Relaxed structures from a DFT study of the aqueous cleavage of the In-N bond of [In(OH)3-NH2]⁻ (a cluster model of InN in an alkali) by F⁻; 3 further explicit waters

They can include metastable forms and fragments. Learned potentials proposed many of the starting structures.

The reactants' complex (1 F, 11 H, 1 In, 1 N and 6 O atoms, charge -2, singlet), relaxed in B3LYP-D4 in a continuum of water:
20
pbc="F F F"
O -2.195 -0.847 -2.08
In -0.993 0.325 -0.792
O -1.432 0.175 1.28
O 0.77 1.218 -1.568
N 0.292 -1.574 -0.515
F 2.408 -1.216 1.31
O 0.446 -0.771 2.987
O -2.059 2.175 -1.071
O 2.763 1.162 0.28
H -2.882 -0.278 -2.456
H -1.863 0.993 1.57
H 0.569 2.131 -1.82
H 1.088 -1.451 0.14
H -0.278 -2.346 -0.162
H -0.253 -0.403 2.383
H 2.654 0.261 0.687
H -2.965 2.066 -0.747
H 1.216 -0.948 2.383
H 0.676 -1.88 -1.412
H 2.037 1.212 -0.397

The products' complex (1 F, 11 H, 1 In, 1 N and 6 O atoms, charge -2, singlet), relaxed in B3LYP-D4 in a continuum of water:
20
pbc="F F F"
O 2.586 2.34 1.166
In 1.129 0.908 0.642
O -0.833 1.038 1.403
O 1.609 -0.421 2.259
N -1.821 -1.76 0.72
F 0.471 2.244 -0.96
O -0.628 -1.528 -1.778
O 1.683 -0.441 -0.904
O -1.464 1.088 -2.348
H 2.543 3.062 0.522
H -1.352 1.577 0.789
H 2.546 -0.658 2.207
H -1.406 -2.445 1.354
H -1.566 -0.824 1.069
H 0.256 -1.166 -1.489
H -1.247 0.138 -2.204
H 2.185 -1.164 -0.498
H -1.103 -1.69 -0.912
H -2.835 -1.856 0.805
H -0.754 1.561 -1.845

An intermediate (1 F, 11 H, 1 In, 1 N and 6 O atoms, charge -2, singlet), relaxed in B3LYP-D4 in a continuum of water:
20
pbc="F F F"
O -0.362 2.661 -0.22
In 0.241 0.606 -0.436
O 2.006 0.769 0.842
O -1.451 0.041 -1.704
N 0.614 -1.688 -0.28
F -1.009 0.203 1.379
O -2.854 -1.277 0.145
O 1.531 0.852 -2.165
O 1.018 -0.475 2.983
H 0.095 3.168 -0.907
H 2.171 1.708 1.01
H -1.903 0.852 -1.979
H 1.018 -1.929 0.627
H -0.264 -2.206 -0.367
H -2.453 -0.85 -0.666
H 1.548 -0.014 2.272
H 0.974 0.814 -2.956
H -2.292 -0.846 0.827
H 1.249 -2.039 -1.001
H 0.122 -0.351 2.597

A reactant or product on its own (5 H, 1 In, 1 N and 3 O atoms, charge -1, singlet), relaxed in B3LYP-D4 in a continuum of water:
10
pbc="F F F"
N 1.996 -0.045 0.452
In -0.051 -0.02 -0.004
O -0.496 0.53 -1.984
O -1.079 -1.846 0.162
O -0.981 1.367 1.271
H 2.135 -0.275 1.44
H 2.468 -0.786 -0.073
H -0.075 1.379 -2.183
H -1.994 -1.724 -0.134
H -1.923 1.421 1.052

A reactant or product on its own (1 F, 3 H, 1 In and 3 O atoms, charge -1, singlet), relaxed in B3LYP-D4 in a continuum of water:
8
pbc="F F F"
O 1.48 1.41 0.111
In -0.027 0.008 -0.065
O 0.659 -1.926 0.163
O -1.621 0.418 1.185
F -0.737 0.164 -2.002
H 1.114 2.29 -0.07
H 1.409 -2.071 -0.434
H -2.277 -0.292 1.112
